Relaxed structures: P-3m1 HfSe2(0001) on I-42d CuGaS2(101)

8 cells of HfSe2(0001) on 3 of CuGaS2(101), with [1-100] along [11-1]; the film is strained by −0.9% and −3.5% in the plane and +1.9% along its normal. The learned potential PET-MAD placed the film on the substrate, for up to three pairs of terminations. DFT then relaxed up to 6 Å on each side of the interface, with the rest of the substrate held and the rest of the film rigid, and the same atoms of each slab alone.

The interface (30 Cu, 30 Ga, 32 Hf, 60 S and 64 Se atoms), relaxed in r2SCAN+rVV10:
216
Lattice="-2.6528 5.8653 0 -13.2638 -5.8653 0 0 0 60.48" pbc="T T F"
S -14.59 -0.834 6.562
S -9.284 -0.834 6.562
S -3.979 -0.834 6.562
S -11.998 -3.13 7.549
S -9.345 2.735 7.549
S -4.04 2.735 7.549
Ga -13.644 0.771 7.687
Ga -8.339 0.771 7.687
Ga -3.034 0.771 7.687
Ga -10.619 -1.472 8.241
Ga -5.313 -1.472 8.241
Ga -2.661 4.394 8.241
S -11.863 0.371 8.97
S -6.557 0.371 8.97
S -1.252 0.371 8.97
Cu -13.165 -3.69 9.43
Cu -10.512 2.175 9.43
Cu -5.207 2.175 9.43
S -14.603 -1.992 10.072
S -9.297 -1.992 10.072
S -6.644 3.873 10.072
Cu -13.297 -0.219 10.652
Cu -7.991 -0.219 10.652
Cu -2.686 -0.22 10.652
S -11.937 -4.296 11.264
S -9.284 1.569 11.264
S -3.979 1.569 11.264
Ga -10.611 -2.533 11.854
Ga -7.958 3.332 11.854
Ga -2.653 3.332 11.854
S -11.94 -0.767 12.445
S -6.634 -0.767 12.445
S -3.982 5.098 12.445
Ga -13.264 -4.866 13.037
Ga -10.611 0.999 13.037
Ga -5.306 0.999 13.037
S -9.285 -3.099 13.63
S -6.632 2.767 13.63
S -1.326 2.767 13.63
Cu -13.264 -1.333 14.219
Cu -7.958 -1.333 14.219
Cu -5.306 4.532 14.219
S -14.588 0.433 14.811
S -9.282 0.433 14.811
S -3.977 0.433 14.811
Cu -10.611 -3.666 15.402
Cu -7.958 2.199 15.402
Cu -2.653 2.199 15.402
S -11.937 -1.901 15.992
S -6.632 -1.901 15.992
S -3.979 3.964 15.992
Ga -10.611 -0.134 16.585
Ga -5.306 -0.134 16.585
Ga -2.653 5.732 16.585
S -11.94 1.633 17.177
S -6.634 1.633 17.177
S -1.329 1.633 17.177
Ga -13.264 -2.466 17.768
Ga -7.958 -2.466 17.768
Ga -5.306 3.399 17.768
S -14.59 -0.699 18.362
S -9.285 -0.699 18.362
S -3.979 -0.699 18.362
Cu -13.264 1.066 18.951
Cu -7.958 1.066 18.951
Cu -2.653 1.066 18.951
S -11.935 -3.033 19.543
S -9.282 2.832 19.543
S -3.977 2.832 19.543
Cu -10.611 -1.267 20.134
Cu -5.306 -1.267 20.134
Cu -2.653 4.599 20.134
S -11.937 0.499 20.724
S -6.632 0.499 20.724
S -1.326 0.499 20.724
Ga -13.264 -3.599 21.317
Ga -10.611 2.266 21.317
Ga -5.306 2.266 21.317
S -14.593 -1.833 21.909
S -9.287 -1.833 21.909
S -6.634 4.032 21.909
Ga -13.264 -0.067 22.5
Ga -7.958 -0.067 22.5
Ga -2.653 -0.067 22.5
S -11.937 -4.165 23.094
S -9.285 1.701 23.094
S -3.979 1.701 23.094
Cu -10.611 -2.4 23.683
Cu -7.958 3.466 23.683
Cu -2.653 3.466 23.683
S -11.931 -0.64 24.273
S -6.619 -0.632 24.274
S -3.967 5.239 24.282
Cu -13.266 -4.719 24.881
Cu -10.616 1.126 24.857
Cu -5.294 1.126 24.874
S -9.26 -2.946 25.415
S -6.601 2.919 25.413
S -1.331 2.919 25.458
Ga -13.246 -1.215 26.064
Ga -7.941 -1.207 26.06
Ga -5.285 4.658 26.07
S -14.521 0.598 26.603
S -9.24 0.589 26.585
S -3.935 0.588 26.619
Ga -10.504 -3.511 27.243
Ga -7.879 2.351 27.215
Ga -2.573 2.327 27.299
S -6.582 -1.75 27.845
S -11.884 -1.747 27.857
S -3.956 4.106 27.889
Cu -0.236 0.221 27.998
Cu -10.86 0.258 28.027
Cu -5.591 0.269 28.019
S -9.446 -4.134 29.081
S -1.508 1.629 29.106
S -6.901 1.689 29.082
Cu -13.197 -2.764 29.287
Cu -5.459 3.297 29.275
Cu -7.663 -2.933 29.361
Se -9.431 2.551 31.701
Se -6.042 4.005 31.72
Se -13.035 -2.585 31.795
Se -9.757 -1.137 31.761
Se -6.399 0.331 31.801
Se -3.115 1.825 31.82
Se -2.753 5.485 31.791
Se -12.743 1.047 31.897
Hf -5.522 -1.609 33.331
Hf -8.517 0.578 33.328
Hf -12.168 -4.543 33.441
Hf -8.87 -3.067 33.392
Hf -11.83 -0.858 33.435
Hf -2.211 -0.122 33.37
Hf -5.201 2.053 33.404
Hf -1.905 3.535 33.398
Se -7.619 -1.336 34.937
Se -7.328 2.327 34.932
Se -10.942 -2.8 35.012
Se -13.945 -0.632 35.015
Se -4.321 0.098 34.957
Se -10.574 0.876 34.97
Se -1.019 1.592 34.992
Se -4.007 3.803 34.981
Se -13.052 -2.541 38.063
Se -9.736 -1.075 38.063
Se -6.42 0.391 38.063
Se -12.72 1.124 38.063
Se -3.104 1.858 38.063
Se -9.404 2.591 38.063
Se -6.088 4.057 38.063
Se -2.772 5.523 38.063
Hf -12.165 -4.482 39.654
Hf -8.849 -3.016 39.654
Hf -5.533 -1.55 39.654
Hf -11.834 -0.817 39.654
Hf -2.217 -0.083 39.654
Hf -8.518 0.65 39.654
Hf -5.202 2.116 39.654
Hf -1.886 3.582 39.654
Se -10.952 -2.758 41.246
Se -7.636 -1.292 41.246
Se -13.937 -0.559 41.246
Se -4.32 0.175 41.246
Se -10.621 0.908 41.246
Se -1.004 1.641 41.246
Se -7.305 2.374 41.246
Se -3.989 3.84 41.246
Se -13.052 -2.541 44.371
Se -9.736 -1.075 44.371
Se -6.42 0.391 44.371
Se -12.72 1.124 44.371
Se -3.104 1.858 44.371
Se -9.404 2.591 44.371
Se -6.088 4.057 44.371
Se -2.772 5.523 44.371
Hf -12.165 -4.482 45.963
Hf -8.849 -3.016 45.963
Hf -5.533 -1.55 45.963
Hf -11.834 -0.817 45.963
Hf -2.217 -0.083 45.963
Hf -8.518 0.65 45.963
Hf -5.202 2.116 45.963
Hf -1.886 3.582 45.963
Se -10.952 -2.758 47.554
Se -7.636 -1.292 47.554
Se -13.937 -0.559 47.554
Se -4.32 0.175 47.554
Se -10.621 0.908 47.554
Se -1.004 1.641 47.554
Se -7.305 2.374 47.554
Se -3.989 3.84 47.554
Se -13.056 -2.5 50.731
Se -9.74 -1.033 50.731
Se -6.424 0.433 50.731
Se -12.724 1.166 50.731
Se -3.108 1.899 50.731
Se -9.408 2.632 50.731
Se -6.092 4.099 50.731
Se -2.776 5.565 50.731
Hf -12.17 -4.448 52.319
Hf -8.854 -2.981 52.319
Hf -5.538 -1.515 52.319
Hf -11.839 -0.782 52.319
Hf -2.222 -0.049 52.319
Hf -8.523 0.685 52.319
Hf -5.207 2.151 52.319
Hf -1.891 3.617 52.319
Se -10.956 -2.713 53.907
Se -7.64 -1.247 53.907
Se -13.94 -0.514 53.907
Se -4.324 0.219 53.907
Se -10.624 0.952 53.907
Se -1.008 1.686 53.907
Se -7.308 2.419 53.907
Se -3.992 3.885 53.907

The strained slab of P-3m1 HfSe2(0001) alone (32 Hf and 64 Se atoms), relaxed in r2SCAN+rVV10:
96
Lattice="-2.6528 5.8653 0 -13.2638 -5.8653 0 0 0 35.84" pbc="T T F"
Se -13.016 -2.594 6.86
Se -9.698 -1.126 6.862
Se -6.385 0.341 6.863
Se -12.682 1.073 6.86
Se -3.069 1.806 6.862
Se -9.367 2.541 6.864
Se -6.054 4.006 6.863
Se -2.737 5.471 6.861
Hf -12.131 -4.536 8.449
Hf -11.8 -0.871 8.45
Hf -8.815 -3.071 8.453
Hf -5.499 -1.603 8.452
Hf -2.183 -0.137 8.451
Hf -8.483 0.595 8.452
Hf -5.168 2.063 8.454
Hf -1.851 3.528 8.45
Se -10.916 -2.808 10.039
Se -7.6 -1.339 10.039
Se -13.899 -0.607 10.037
Se -4.282 0.128 10.039
Se -10.585 0.858 10.039
Se -0.966 1.592 10.038
Se -7.268 2.327 10.039
Se -3.95 3.792 10.039
Se -13.047 -2.494 13.136
Se -9.731 -1.028 13.136
Se -6.415 0.439 13.136
Se -12.715 1.172 13.136
Se -3.099 1.905 13.136
Se -9.399 2.638 13.136
Se -6.083 4.104 13.136
Se -2.767 5.571 13.136
Hf -12.16 -4.435 14.727
Hf -8.844 -2.969 14.727
Hf -5.528 -1.502 14.727
Hf -11.829 -0.769 14.727
Hf -2.212 -0.036 14.727
Hf -8.513 0.697 14.727
Hf -5.197 2.163 14.727
Hf -1.881 3.63 14.727
Se -10.947 -2.711 16.319
Se -7.631 -1.244 16.319
Se -13.932 -0.511 16.319
Se -4.315 0.222 16.319
Se -10.616 0.955 16.319
Se -1 1.688 16.319
Se -7.3 2.421 16.319
Se -3.984 3.888 16.319
Se -13.047 -2.494 19.444
Se -9.731 -1.028 19.444
Se -6.415 0.439 19.444
Se -12.715 1.172 19.444
Se -3.099 1.905 19.444
Se -9.399 2.638 19.444
Se -6.083 4.104 19.444
Se -2.767 5.571 19.444
Hf -12.16 -4.435 21.035
Hf -8.844 -2.969 21.035
Hf -5.528 -1.502 21.035
Hf -11.829 -0.769 21.035
Hf -2.212 -0.036 21.035
Hf -8.513 0.697 21.035
Hf -5.197 2.163 21.035
Hf -1.881 3.63 21.035
Se -10.947 -2.711 22.627
Se -7.631 -1.244 22.627
Se -13.932 -0.511 22.627
Se -4.315 0.222 22.627
Se -10.616 0.955 22.627
Se -1 1.688 22.627
Se -7.3 2.421 22.627
Se -3.984 3.888 22.627
Se -13.051 -2.453 25.804
Se -9.735 -0.986 25.804
Se -6.419 0.48 25.804
Se -12.719 1.213 25.804
Se -3.103 1.946 25.804
Se -9.403 2.68 25.804
Se -6.087 4.146 25.804
Se -2.771 5.612 25.804
Hf -12.165 -4.4 27.392
Hf -8.849 -2.934 27.392
Hf -5.533 -1.468 27.392
Hf -11.834 -0.734 27.392
Hf -2.217 -0.001 27.392
Hf -8.518 0.732 27.392
Hf -5.202 2.198 27.392
Hf -1.886 3.664 27.392
Se -10.951 -2.666 28.98
Se -7.635 -1.2 28.98
Se -13.935 -0.467 28.98
Se -4.319 0.267 28.98
Se -10.619 1 28.98
Se -1.003 1.733 28.98
Se -7.303 2.466 28.98
Se -3.988 3.932 28.98

The interface (30 Cu, 30 Ga, 32 Hf, 60 S and 64 Se atoms), relaxed in r2SCAN+rVV10:
216
Lattice="-2.6528 5.8653 0 -13.2638 -5.8653 0 0 0 61.44" pbc="T T F"
S -12.258 1.563 6.827
S -6.952 1.563 6.827
S -1.647 1.563 6.827
Cu -13.337 -5.598 7.381
Cu -10.684 0.267 7.381
Cu -5.378 0.267 7.381
Cu -13.569 -3.011 8.033
Cu -8.263 -3.011 8.033
Cu -5.611 2.854 8.033
S -14.495 -0.915 8.333
S -9.19 -0.915 8.333
S -3.884 -0.915 8.333
Ga -13.179 0.956 8.784
Ga -7.873 0.956 8.784
Ga -2.568 0.956 8.784
S -11.903 -3.18 9.489
S -9.251 2.685 9.489
S -3.945 2.685 9.489
Ga -10.619 -1.379 10.079
Ga -5.313 -1.379 10.079
Ga -2.66 4.486 10.079
S -11.946 0.38 10.663
S -6.64 0.38 10.663
S -1.335 0.38 10.663
Cu -13.263 -3.727 11.24
Cu -10.61 2.138 11.24
Cu -5.305 2.138 11.24
S -14.588 -1.967 11.84
S -9.282 -1.967 11.84
S -6.629 3.899 11.84
Cu -13.264 -0.2 12.431
Cu -7.958 -0.2 12.431
Cu -2.653 -0.2 12.431
S -11.937 -4.301 13.021
S -9.285 1.565 13.021
S -3.979 1.565 13.021
Ga -10.611 -2.533 13.614
Ga -7.958 3.332 13.614
Ga -2.653 3.332 13.614
S -11.94 -0.767 14.206
S -6.634 -0.767 14.206
S -3.982 5.098 14.206
Ga -13.264 -4.866 14.797
Ga -10.611 0.999 14.797
Ga -5.306 0.999 14.797
S -9.285 -3.099 15.391
S -6.632 2.767 15.391
S -1.326 2.767 15.391
Cu -13.264 -1.333 15.98
Cu -7.958 -1.333 15.98
Cu -5.306 4.532 15.98
S -14.588 0.433 16.572
S -9.282 0.433 16.572
S -3.977 0.433 16.572
Cu -10.611 -3.666 17.163
Cu -7.958 2.199 17.163
Cu -2.653 2.199 17.163
S -11.937 -1.901 17.752
S -6.632 -1.901 17.752
S -3.979 3.964 17.752
Ga -10.611 -0.134 18.346
Ga -5.306 -0.134 18.346
Ga -2.653 5.732 18.346
S -11.94 1.633 18.938
S -6.634 1.633 18.938
S -1.329 1.633 18.938
Ga -13.264 -2.466 19.529
Ga -7.958 -2.466 19.529
Ga -5.306 3.399 19.529
S -14.59 -0.699 20.123
S -9.285 -0.699 20.123
S -3.979 -0.699 20.123
Cu -13.264 1.066 20.712
Cu -7.958 1.066 20.712
Cu -2.653 1.066 20.712
S -11.935 -3.033 21.303
S -9.282 2.832 21.303
S -3.977 2.832 21.303
Cu -10.611 -1.267 21.895
Cu -5.306 -1.267 21.895
Cu -2.653 4.599 21.895
S -11.937 0.499 22.484
S -6.632 0.499 22.484
S -1.326 0.499 22.484
Ga -13.264 -3.599 23.078
Ga -10.611 2.266 23.078
Ga -5.306 2.266 23.078
S -14.593 -1.833 23.669
S -9.287 -1.833 23.669
S -6.634 4.032 23.669
Ga -13.252 -0.074 24.261
Ga -7.945 -0.073 24.262
Ga -2.643 -0.072 24.26
S -11.931 -4.178 24.853
S -9.274 1.692 24.854
S -3.975 1.688 24.856
Cu -10.61 -2.402 25.461
Cu -7.95 3.467 25.471
Cu -2.654 3.467 25.463
S -11.937 -0.628 26.036
S -6.631 -0.624 26.041
S -3.985 5.238 26.038
Cu -13.17 -4.804 26.687
Cu -10.518 1.065 26.684
Cu -5.213 1.072 26.697
S -14.499 -2.993 27.145
S -9.193 -2.989 27.148
S -6.535 2.886 27.167
Ga -13.256 -1.147 27.857
Ga -7.954 -1.141 27.86
Ga -2.643 -1.123 27.873
Ga -10.96 -3.403 28.439
Ga -8.304 2.47 28.457
Ga -2.992 2.487 28.457
S -14.633 0.506 28.558
S -9.334 0.514 28.559
S -4.024 0.532 28.575
S -11.919 -1.782 29.525
S -6.593 -1.748 29.521
S -3.907 4.154 29.518
Se -11.673 -3.899 32.477
Se -8.375 -2.435 32.494
Se -14.664 -1.705 32.459
Se -5.042 -0.966 32.496
Se -11.349 -0.215 32.496
Se -1.742 0.494 32.463
Se -8.031 1.233 32.473
Se -4.729 2.683 32.499
Hf -12.898 -5.626 34.05
Hf -9.583 -4.156 34.097
Hf -6.266 -2.692 34.076
Hf -12.568 -1.956 34.067
Hf -2.946 -1.234 34.082
Hf -9.252 -0.494 34.075
Hf -5.931 0.965 34.092
Hf -2.62 2.437 34.066
Se -13.779 -3.688 35.653
Se -10.475 -2.21 35.671
Se -7.153 -0.754 35.672
Se -13.461 -0.023 35.664
Se -3.821 0.715 35.672
Se -10.127 1.451 35.675
Se -6.819 2.913 35.673
Se -3.49 4.383 35.658
Se -11.681 -3.913 38.734
Se -8.365 -2.447 38.734
Se -14.666 -1.714 38.734
Se -5.049 -0.981 38.734
Se -11.35 -0.248 38.734
Se -1.733 0.486 38.734
Se -8.034 1.219 38.734
Se -4.718 2.685 38.734
Hf -12.899 -5.638 40.325
Hf -9.584 -4.172 40.325
Hf -6.268 -2.705 40.325
Hf -12.568 -1.972 40.325
Hf -2.952 -1.239 40.325
Hf -9.252 -0.506 40.325
Hf -5.936 0.96 40.325
Hf -2.62 2.427 40.325
Se -13.781 -3.697 41.916
Se -10.465 -2.23 41.916
Se -7.149 -0.764 41.916
Se -13.449 -0.031 41.916
Se -3.833 0.702 41.916
Se -10.133 1.435 41.916
Se -6.817 2.902 41.916
Se -3.501 4.368 41.916
Se -11.681 -3.913 45.042
Se -8.365 -2.447 45.042
Se -14.666 -1.714 45.042
Se -5.049 -0.981 45.042
Se -11.35 -0.248 45.042
Se -1.733 0.486 45.042
Se -8.034 1.219 45.042
Se -4.718 2.685 45.042
Hf -12.899 -5.638 46.633
Hf -9.584 -4.172 46.633
Hf -6.268 -2.705 46.633
Hf -12.568 -1.972 46.633
Hf -2.952 -1.239 46.633
Hf -9.252 -0.506 46.633
Hf -5.936 0.96 46.633
Hf -2.62 2.427 46.633
Se -13.781 -3.697 48.225
Se -10.465 -2.23 48.225
Se -7.149 -0.764 48.225
Se -13.449 -0.031 48.225
Se -3.833 0.702 48.225
Se -10.133 1.435 48.225
Se -6.817 2.902 48.225
Se -3.501 4.368 48.225
Se -11.677 -3.955 51.401
Se -8.361 -2.489 51.401
Se -14.662 -1.756 51.401
Se -5.046 -1.022 51.401
Se -11.346 -0.289 51.401
Se -1.73 0.444 51.401
Se -8.03 1.177 51.401
Se -4.714 2.643 51.401
Hf -12.894 -5.673 52.989
Hf -9.579 -4.207 52.989
Hf -6.263 -2.74 52.989
Hf -12.563 -2.007 52.989
Hf -2.947 -1.274 52.989
Hf -9.247 -0.541 52.989
Hf -5.931 0.926 52.989
Hf -2.615 2.392 52.989
Se -13.777 -3.741 54.578
Se -10.461 -2.275 54.578
Se -7.145 -0.809 54.578
Se -13.445 -0.076 54.578
Se -3.829 0.658 54.578
Se -10.13 1.391 54.578
Se -6.814 2.857 54.578
Se -3.498 4.323 54.578
